Relaxed structures: In0.5625Ga0.4375As/AlAs0.875Sb0.125 on InP(001)

Each layer is strained to the substrate's lattice, and an alloy is one quasirandom cell.

A superlattice of the two layers (Al24As45Ga11In13Sb3), relaxed in r2SCAN:
96
Lattice="8.3226 0 0 0 8.3226 0 0 0 34.4228" pbc="T T T"
Ga 4.176 4.185 0.728
In 8.3 4.193 0.729
In 0.006 8.289 0.845
In 4.148 8.31 0.822
As 2.171 4.249 2.168
As 6.146 4.166 2.237
As 6.232 0.004 2.419
As 2.084 8.229 2.404
Ga 6.22 2.143 3.707
Ga 2.101 6.164 3.707
Ga 6.219 6.187 3.691
In 2.094 2.152 3.75
As 8.314 6.131 5.049
As 4.166 6.143 5.083
As 4.277 2.182 5.199
As 8.2 2.19 5.169
Ga 4.2 4.202 6.589
Ga 8.28 4.201 6.578
In 4.198 8.287 6.598
In 8.276 8.285 6.594
As 2.08 4.168 7.892
As 6.241 4.269 8.013
As 2.086 0.01 8.105
As 6.226 8.219 8.226
In 6.225 2.147 9.585
In 2.106 2.157 9.585
In 2.104 6.182 9.577
Ga 6.228 6.177 9.576
As 8.215 6.202 10.994
As 0.001 2.103 11.121
As 4.278 6.118 11.084
As 4.169 2.21 11.209
In 4.219 8.288 12.581
In 8.261 8.273 12.588
Ga 4.21 4.206 12.652
In 8.288 4.198 12.658
As 2.183 4.279 14.063
As 2.082 8.197 14.061
As 6.153 4.164 14.2
As 6.237 8.321 14.252
In 2.099 2.062 15.483
Ga 2.108 6.255 15.532
Ga 6.222 2.091 15.597
Ga 6.221 6.23 15.596
As 0.029 6.244 16.926
As 4.217 2.055 17.035
As 8.265 2.072 16.996
As 4.136 6.262 16.966
Al 0.089 4.174 18.293
Al 4.069 4.175 18.302
Al 4.166 8.305 18.385
Al 8.319 8.304 18.351
As 2.075 8.316 19.737
As 2.079 4.163 19.754
Sb 6.241 4.184 19.766
As 6.247 8.299 19.756
Al 2.087 2.069 21.118
Al 2.079 6.25 21.138
Al 6.235 1.98 21.194
Al 6.244 6.342 21.247
As 0.017 2.062 22.498
As 4.144 2.061 22.542
As 0.025 6.258 22.557
As 4.137 6.259 22.561
Al 0.018 0.026 23.894
Al 4.144 0.003 23.933
Al 0.003 4.133 23.871
Al 4.16 4.156 23.91
As 2.06 0.022 25.265
As 6.264 0.019 25.264
As 2.059 4.139 25.264
As 6.266 4.14 25.263
Al 6.349 6.242 26.602
Al 1.982 6.257 26.578
Al 2.069 2.063 26.658
Al 6.255 2.078 26.678
As 4.144 2.057 28.029
As 0.018 2.059 28.055
As 0.021 6.266 28.066
Sb 4.15 6.254 28.051
Al 0.098 4.153 29.391
Al 0.011 0.015 29.495
Al 4.155 0.104 29.542
Al 4.052 4.045 29.468
As 2.084 0.025 30.911
As 6.24 0.037 30.896
As 2.056 4.138 30.901
Sb 6.256 4.136 30.884
Al 2.073 2.083 32.313
Al 2.099 6.242 32.26
Al 6.221 6.34 32.312
Al 6.247 1.994 32.397
As 0.004 6.285 33.584
As 0.02 2.039 33.679
As 4.14 2.146 33.721
As 4.157 6.187 33.676
